Relaxed structures: BeIn on amorphous HfO2

The learned potential PET-MAD made the oxide and the electrode by melting and quenching. DFT then relaxed the atoms toward forces of 0.1 eV/Å.

A periodic stack of oxide and electrode (Be36Hf42In35O84), relaxed in r2SCAN:
197
Lattice="10.5 0 0 0 10.5 0 0 0 26.9492" pbc="T T T"
O 3.357 3.82 0.03
O 9.513 0.07 0.09
Hf 2.733 1.849 0.271
O 1.454 5.864 0.543
Hf 6.393 2.829 0.572
O 8.334 3.405 0.675
Hf 5.211 10.36 0.896
O 4.027 6.096 0.985
O 1.36 8.469 1.059
O 4.109 8.603 1.062
Hf 5.772 7.035 1.183
O 6.788 8.989 1.215
O 4.617 1.858 1.276
O 9.661 5.385 1.317
O 9.433 8.16 1.422
Hf 10.337 3.533 1.719
Hf 0.038 9.959 1.702
O 2.401 0.377 1.797
O 7.406 6.121 1.947
O 1.953 2.98 1.988
O 5.627 4.109 2.132
Hf 3.641 4.298 2.119
Hf 0.375 6.786 2.136
O 10.359 1.508 2.429
O 6.965 1.978 2.713
Hf 7.912 8.168 2.947
O 8.774 10.063 2.86
O 5.045 10.298 2.89
Hf 3.186 9.201 3.079
O 0.738 4.925 3.217
O 2.185 7.364 3.16
O 5.748 7.614 3.177
Hf 7.197 4.482 3.4
Hf 1.934 1.533 3.534
O 9.012 3.492 3.613
O 1.094 9.835 3.647
Hf 8.65 1.326 3.815
O 3.635 2.799 3.82
O 3.711 5.325 3.779
O 9.561 7.263 3.838
Hf 5.37 1.525 4.011
O 3.322 0.355 4.478
O 7.255 6.044 4.624
O 5.98 3.593 4.718
O 0.722 2.274 4.889
O 7.512 8.65 4.873
Hf 0.354 4.183 5.035
Hf 2.671 6.628 5.003
O 3.775 8.371 4.97
O 6.978 0.888 5.066
Hf 5.747 7.52 5.303
O 9.405 0.301 5.41
Hf 0.372 9.301 5.534
Hf 4.179 4.035 5.553
O 0.967 7.388 5.698
O 2.159 4.675 5.753
Hf 8.798 6.817 5.823
O 4.52 6.031 5.997
O 4.542 1.882 6.125
O 9.564 5.063 6.185
O 5.654 9.381 6.505
Hf 7.781 10.017 6.496
O 9.332 8.604 6.646
O 1.739 10.147 6.63
Hf 3.797 10.477 6.608
O 7.077 7.09 6.945
Be 4.732 2.174 7.651
Be 5.611 9.168 8.076
In 7.62 2.821 8.205
Be 1.741 10.324 8.179
Be 6.976 7.395 8.481
In 3.663 3.924 8.934
In 9.552 0.497 9.035
Be 3.192 1.144 9.068
Be 3.669 9.391 9.076
In 4.137 6.718 9.191
Be 7.486 9.346 9.337
In 5.791 0.846 9.526
In 1.536 8 9.694
In 7.005 5.259 9.812
In 9.319 7.461 9.876
Be 5.622 8.509 10.078
Be 1.335 0.302 10.179
In 9.541 3.72 10.789
In 1.836 2.708 10.954
Be 7.35 7.921 11.332
In 3.652 10.343 11.408
Be 10.195 1.34 11.494
In 7.875 0.074 11.596
In 6.495 3.001 11.63
In 3.366 5.098 11.893
In 0.61 5.968 12.111
In 5.014 7.436 12.292
In 0.581 9.601 12.272
Be 9.272 7.752 12.694
Be 8.613 2.187 12.755
In 4.032 2.543 12.953
In 7.58 5.682 13.016
Be 2.849 9.156 13.594
Be 4.561 0.065 13.688
Be 3.072 6.944 13.853
Be 0.927 7.852 13.977
In 7.342 8.819 13.961
In 0.113 1.597 14.166
Be 9.716 6.403 14.547
Be 2.648 1.216 14.65
Be 4.607 8.296 14.659
In 7.324 1.607 14.769
Be 1.513 6.08 15.078
Be 1.325 9.929 15.082
Be 4.743 1.505 15.258
In 5.97 4.646 15.426
Be 5.803 10.056 15.401
In 10.425 4.081 15.534
Be 3.614 10.034 15.516
In 2.995 3.671 15.559
Be 2.546 8.11 15.56
Be 3.617 6.206 15.934
In 10.468 8 16.668
Be 3.253 1.379 16.945
In 8.434 5.795 16.95
In 5.832 7.378 17.093
In 7.836 9.757 17.126
In 0.08 0.51 17.203
Be 2.244 9.701 17.17
Be 1.476 5.35 17.253
In 5.787 2.178 17.55
In 8.642 2.517 17.788
Be 1.994 3.021 17.885
In 4.77 9.926 18.047
Be 10.469 4.081 18.141
In 4.065 4.753 18.24
In 2.715 7.459 18.37
Be 2.226 0.798 18.637
Be 6.68 4.553 18.597
Be 10.445 6.294 18.776
Be 1.669 4.668 19.324
O 6.936 4.812 20.101
O 2.212 0.796 20.171
O 9.974 6.834 20.155
O 7.027 8.114 20.189
Hf 0.878 2.359 20.479
O 5.128 10.377 20.75
O 1.525 4.327 20.891
Hf 7.943 6.512 20.85
O 9.658 2.099 21.293
O 4.343 2.85 21.446
Hf 3.677 0.884 21.609
Hf 6.638 9.396 21.619
Hf 0.714 6.185 21.721
Hf 6.015 4.109 21.854
O 8.636 10.162 21.92
O 9.334 5.476 22.084
O 1.933 2.122 22.267
O 6.545 5.941 22.344
O 2.799 6.141 22.341
O 8.054 7.868 22.591
Hf 2.764 3.901 22.717
O 2.971 9.393 22.735
Hf 8.492 1.494 22.792
O 7.581 3.347 22.773
O 0.526 7.794 22.817
O 6.54 0.822 22.92
O 5.451 8.297 22.871
Hf 9.621 9.028 23.345
O 4.678 4.377 23.406
O 0.846 4.794 23.531
Hf 3.633 7.562 23.473
O 4.025 0.996 23.691
Hf 9.19 4.504 23.77
O 0.52 10.489 24.002
O 9.66 2.59 24.187
Hf 6.85 7.248 24.2
Hf 2.552 10.342 24.49
O 8.547 0.313 24.646
O 2.692 3.371 24.695
O 7.669 5.436 24.704
Hf 5.739 0.841 24.776
O 5.036 6.622 24.835
O 8.869 8.189 25.002
O 2.868 8.516 25.212
O 6.289 9.348 25.202
O 2.781 5.993 25.31
Hf 4.576 4.623 25.39
Hf 10.232 1.195 25.51
O 5.681 2.741 25.531
O 9.887 5.107 25.643
Hf 1.36 4.618 25.663
O 4.047 0.424 26.156
O 1.555 0.62 26.15
Hf 7.926 9.33 26.378
O 7.161 7.243 26.511
O 6.743 0.797 26.843
O 0.603 2.896 26.775
O 6.171 4.829 26.781
Hf 8.186 5.451 26.795
Hf 2.719 7.367 26.941

A periodic stack of oxide and electrode (Be36Hf42In35O84), relaxed in r2SCAN:
197
Lattice="10.5 0 0 0 10.5 0 0 0 26.8909" pbc="T T T"
Hf 0.827 4.233 0.147
O 0.289 6.208 0.095
O 6.985 9.242 0.151
Hf 1.12 0.815 0.302
O 8.284 0.923 0.281
O 0.447 9.425 0.407
O 2.737 7.845 0.633
Hf 4.347 6.23 0.723
O 9.05 7.92 0.974
O 5.373 1.579 1.109
O 6.451 6.041 1.065
Hf 3.797 3.123 1.164
Hf 0.668 7.68 1.413
Hf 7.139 7.817 1.707
O 2.418 0.409 1.819
O 1.933 3.588 1.8
O 7.51 3.651 1.806
O 10.074 4.149 1.828
O 5.045 7.846 1.806
Hf 9.004 2.212 1.87
Hf 3.794 9.404 1.859
O 0.1 1.003 2.151
O 4.292 4.874 2.186
O 1.028 6.374 2.97
O 7.728 0.905 3.084
Hf 5.738 1.442 3.146
O 4.1 2.647 3.131
O 10.344 8.753 3.117
O 2.374 8.671 3.185
O 7.889 6.487 3.385
O 4.651 10.228 3.448
Hf 0.82 4.242 3.478
O 6.959 8.821 3.452
Hf 1.056 10.387 3.547
O 9.378 2.856 3.808
Hf 8.003 4.465 3.989
O 6.364 3.136 4.165
Hf 4.585 4.481 4.25
O 4.631 6.678 4.304
Hf 9.891 7.252 4.444
O 2.598 5.008 4.476
Hf 2.569 7.07 4.489
O 9.84 5.229 4.579
O 9.956 0.314 4.812
Hf 7.896 10.166 4.831
O 1.161 2.781 4.888
Hf 6.501 7.281 4.866
O 2.479 0.505 4.989
O 5.909 0.875 5.197
O 6.472 5.273 5.18
O 8.505 8.274 5.448
O 0.949 7.456 5.532
Hf 4.281 10.073 5.613
Hf 9.786 2.154 5.764
O 4.29 3.207 5.874
O 6.106 8.995 5.944
O 8.268 3.553 5.98
O 3.388 8.296 5.959
Hf 6.55 2.541 6.231
O 8.07 1.091 6.34
Hf 2.562 2.143 6.268
O 3.77 0.762 7.221
O 0.746 1.892 7.246
Be 3.65 8.135 7.488
Be 5.901 8.764 7.523
In 10.106 5.233 7.965
In 8.149 7.64 8.222
Be 4.179 10.208 8.344
Be 0.523 2.304 8.724
In 2.155 6.27 8.699
In 5.152 6.473 8.911
In 5.623 3.355 8.968
In 6.689 0.173 9.33
In 2.035 9.039 9.305
In 9.733 9.629 9.545
In 2.781 3.711 9.728
In 7.771 5.14 9.822
Be 9.875 3.602 9.967
Be 10.046 1.552 10.553
In 2.038 1.021 10.769
In 7.735 2.538 11.065
In 0.227 5.765 11.057
In 6.8 7.458 11.23
In 4.471 9.325 11.151
In 4.859 1.874 11.423
Be 8.366 0.158 11.531
Be 0.694 8.239 11.467
Be 0.687 3.238 11.727
Be 10.463 10.237 12.006
Be 8.987 8.594 12.1
Be 9.822 1.704 12.729
In 2.913 3.916 12.832
Be 2.192 9.662 12.759
In 2.37 7.053 13.049
In 5.116 6.033 13.07
Be 6.976 9.274 13.057
Be 0.2 8.709 13.598
Be 8.976 10.344 13.625
Be 4.67 10.08 13.758
Be 4.766 1.992 13.917
In 7.114 3.364 13.911
Be 0.585 0.37 14.023
Be 1.087 2.491 13.977
In 9.896 4.478 13.971
Be 2.768 0.803 14.204
In 8.465 7.191 14.222
Be 4.798 4.045 14.844
Be 9.456 1.716 14.948
Be 5.991 8.136 14.995
In 6.867 0.467 15.057
Be 3.107 2.758 15.089
Be 5.406 6.022 15.492
In 0.769 6.854 15.554
In 3.179 8.878 15.591
Be 4.264 0.947 15.737
In 10.336 9.702 16.086
Be 7.257 6.771 16.342
In 3.055 4.896 16.488
In 1.602 1.645 16.67
In 6.471 4.394 16.963
In 9.211 2.943 17.147
Be 9.219 7.232 17.36
In 7.299 9.031 17.503
In 4.853 7.272 17.607
In 5.597 1.553 17.771
In 0.431 5.053 17.863
Be 9.82 9.175 18.349
Be 7.483 6.256 18.452
Be 0.597 0.423 18.758
In 8.4 0.835 18.967
Be 7.329 4.196 19.243
Be 0.205 7.235 19.218
Be 8.733 7.903 19.629
Be 9.217 5.646 19.796
O 1.48 7.502 20.146
O 1.237 0.456 20.194
O 3.891 5.259 20.334
O 3.989 2.033 20.386
Hf 5.484 6.347 20.454
O 6.843 3.663 20.575
Hf 2.011 5.592 20.566
Hf 5.904 1.789 20.972
O 1.285 3.642 20.958
O 8.535 8.825 20.974
Hf 0.362 9.123 20.956
O 7.891 1.109 21.145
O 4.688 7.98 21.091
Hf 2.235 1.858 21.219
O 9.243 4.904 21.235
O 5.813 10.467 21.934
Hf 8.754 6.974 21.981
O 6.771 6.013 22.055
O 2.018 9.288 22.327
Hf 4.096 9.426 22.283
Hf 7.601 4.125 22.484
O 10.472 7.767 22.546
Hf 7.871 10.124 22.547
O 1.709 5.527 22.591
O 3.404 0.923 22.666
O 9.953 10.239 22.67
O 6.08 2.742 22.791
Hf 0.253 4.053 22.824
O 1.28 2.293 23.165
O 7.431 8.166 23.253
O 9.033 2.921 23.46
O 9.165 5.535 23.497
O 4.405 5.932 23.52
O 4.718 8.753 24.002
Hf 0.643 9.209 23.971
Hf 6.1 6.828 24.155
O 3.409 3.578 24.263
O 6.704 4.757 24.297
Hf 2.772 1.647 24.437
Hf 2.683 5.602 24.446
Hf 5.345 3.309 24.606
O 7.71 0.279 24.664
O 1.993 7.548 24.708
O 0.77 4.604 24.828
O 4.79 1.381 25.031
O 9.712 8.215 25.078
O 2.212 10.242 25.127
Hf 8.92 1.997 25.299
O 10.253 0.363 25.36
Hf 9.477 6.17 25.356
Hf 3.474 8.63 25.615
O 7.568 6.511 25.713
O 6.982 2.573 25.819
O 4.79 7.024 25.817
O 9.021 4.277 26.133
Hf 6.168 0.582 26.377
O 2.48 2.217 26.494
Hf 8.968 9.477 26.475
O 5.115 4.149 26.625
O 2.746 5.139 26.614
O 4.437 9.911 26.844
O 10.335 2.376 26.864
Hf 7.155 4.538 26.877

A periodic stack of oxide and electrode (Be36Hf42In35O84), relaxed in r2SCAN:
197
Lattice="10.5 0 0 0 10.5 0 0 0 27.2793" pbc="T T T"
Hf 5.697 7.091 0.121
O 2.043 0.525 0.739
O 4.858 0.467 0.704
O 1.581 5.643 0.841
O 2.01 8.293 0.828
O 6.981 8.813 0.773
O 4.667 3.487 0.883
O 9.881 7.971 0.863
O 7.288 2.088 1.11
O 6.937 5.793 1.235
O 4.146 5.902 1.157
O 4.434 8.389 1.381
O 10.465 2.374 1.708
O 9.345 4.966 1.69
O 9.224 10.292 1.72
O 2.487 2.98 2.151
Hf 0.798 4.268 2.17
Hf 2.869 7.119 2.229
Hf 5.773 9.794 2.314
Hf 8.64 1.705 2.532
Hf 2.397 1.015 2.732
Hf 4.224 4.135 2.685
Hf 10.089 8.693 2.794
Hf 7.734 5.504 3.121
O 0.961 7.224 3.119
O 2.585 5.213 3.16
O 1.019 10.148 3.276
O 3.991 10.475 3.274
O 7.198 0.419 3.411
O 8.043 3.513 3.451
O 8.611 7.351 3.474
O 5.616 5.429 3.702
O 5.683 8.588 3.818
O 0.243 4.521 4.083
O 4.55 2.901 4.212
O 3.292 7.321 4.305
O 9.402 1.565 4.574
O 1.78 1.807 4.556
O 9.514 9.434 4.731
Hf 1.389 6.117 4.826
O 8.204 5.504 5.207
Hf 4.342 9.23 5.203
Hf 0.725 0.095 5.344
Hf 9.062 3.579 5.335
Hf 7.717 0.243 5.38
Hf 4.598 5.967 5.441
Hf 8.745 7.539 5.599
O 5.556 0.394 5.734
O 2.44 9.729 5.677
O 2.822 5.027 5.844
O 0.178 7.205 5.841
Hf 5.251 2.428 5.965
O 7.349 2.356 6.023
O 7.442 8.943 6.127
Hf 1.942 2.992 6.151
O 4.796 7.633 6.416
O 0.231 4.108 6.535
O 5.548 4.519 6.575
O 0.811 1.469 6.904
O 3.595 2.43 6.989
Be 8.036 2.598 7.502
Be 10.027 1.509 7.769
Be 9.822 3.84 7.785
Be 6.293 4.745 7.861
In 9.323 9.509 8.259
In 9.19 6.537 8.635
Be 8.084 4.33 8.931
In 4.678 7.35 9.012
In 7.124 1.395 9.45
In 1.532 7.038 9.576
Be 6.614 5.82 9.762
In 2.965 9.703 9.947
In 10.442 2.982 9.969
In 7.084 8.87 10.154
In 4.476 1.591 10.588
Be 9.728 8.162 10.773
In 10.232 0.176 10.894
In 4.962 4.54 11.218
Be 8.099 6.653 11.198
In 7.999 3.821 11.407
In 1.971 4.157 11.532
Be 5.96 6.978 11.808
Be 1.224 8.659 11.752
In 3.311 6.928 12.127
In 10.433 6.133 12.21
In 5.002 9.339 12.3
In 7.526 0.916 12.435
Be 3.65 2.724 12.746
In 2.192 0.38 12.793
In 10.166 2.435 13.053
Be 6.177 3.122 13.093
In 8.434 8.679 13.199
Be 4.977 1.147 13.411
In 7.351 5.668 13.549
Be 1.997 3.444 14.132
Be 5.75 7.653 14.265
In 1.322 8.238 14.258
Be 6.223 9.956 14.5
Be 3.058 1.687 14.623
Be 4.699 2.982 14.663
Be 6.515 1.748 14.816
In 2.858 5.758 14.774
In 10.3 5.135 15.088
Be 6.649 3.9 15.244
Be 2.672 10.241 15.541
Be 4.696 0.79 15.603
Be 4.544 9.107 15.621
Be 6.643 6.075 15.94
In 0.986 1.914 16.248
Be 3.135 3.476 16.18
Be 4.889 4.829 16.157
Be 4.653 7.063 16.204
In 9.177 9.007 16.233
In 8.549 2.28 16.321
Be 6.471 8.295 16.296
Be 2.672 8.156 16.483
Be 5.382 2.701 16.718
In 6.739 0.168 17.242
Be 6.696 4.381 17.393
Be 3.32 5.81 17.52
In 0.659 6.816 17.691
In 1.268 9.864 17.729
Be 5.397 6.004 17.975
In 3.745 1.395 18.069
In 9.396 4.414 18.137
Be 4.54 4.103 18.192
In 7.786 6.989 18.237
In 4.563 8.517 18.322
In 1.828 4.027 18.557
Be 1.375 1.581 19.103
Be 6.563 4.941 19.464
O 0.414 7.799 20.237
O 1.236 1.349 20.618
Hf 0.966 9.583 20.801
O 5.092 0.622 20.861
O 4.365 3.192 21.038
O 6.649 4.92 20.978
O 2.968 9.781 21.005
O 7.688 2.398 21.232
O 9.139 5.791 21.245
Hf 3.221 1.382 21.264
O 6.992 8.94 21.295
Hf 4.907 9.089 21.252
Hf 4.181 5.231 21.373
Hf 7.38 6.91 21.437
O 5.221 7.056 21.433
O 10.154 3.343 21.466
O 2.27 5.731 21.513
O 9.844 10.452 21.605
Hf 0.506 6.594 21.835
Hf 5.953 2.1 22.039
Hf 8.413 4.046 22.089
Hf 0.099 1.819 22.535
O 8.914 7.914 22.666
O 1.261 8.408 22.67
Hf 8.242 9.847 22.705
O 1.888 0.697 22.906
O 6.483 0.346 23.043
O 4.105 1.81 23.115
O 4.587 4.941 23.248
O 4.271 9.133 23.3
O 7.368 5.859 23.414
O 6.812 3.149 23.637
O 9.101 0.967 23.742
O 1.432 3.137 23.69
O 10.396 6.01 23.743
O 9.323 3.516 23.914
Hf 2.364 9.489 23.932
Hf 5.974 4.804 24.587
Hf 8.74 7.104 24.578
O 7.487 8.924 24.571
Hf 2.878 2.058 24.682
Hf 5.664 9.929 24.708
Hf 0.447 4.414 24.971
Hf 8.314 2.163 25.172
O 3.797 0.243 25.371
O 1.337 0.79 25.36
O 4.36 3.211 25.629
O 1.952 5.734 25.629
O 6.603 1.004 25.676
O 9.869 8.4 25.696
O 2.161 8.568 25.682
O 4.829 5.794 26.017
O 7.338 6.458 26.054
O 7.071 3.683 26.187
O 9.809 5.847 26.158
O 5.02 8.602 26.151
O 1.831 3.198 26.369
O 9.724 3.262 26.364
O 9.274 0.73 26.499
Hf 0.879 7.27 26.71
Hf 3.316 4.718 26.815
Hf 0.579 1.613 27.002
Hf 5.728 2.115 27.181
Hf 8.345 4.959 27.215
Hf 8.743 9.374 27.22
Hf 3.389 9.583 27.156
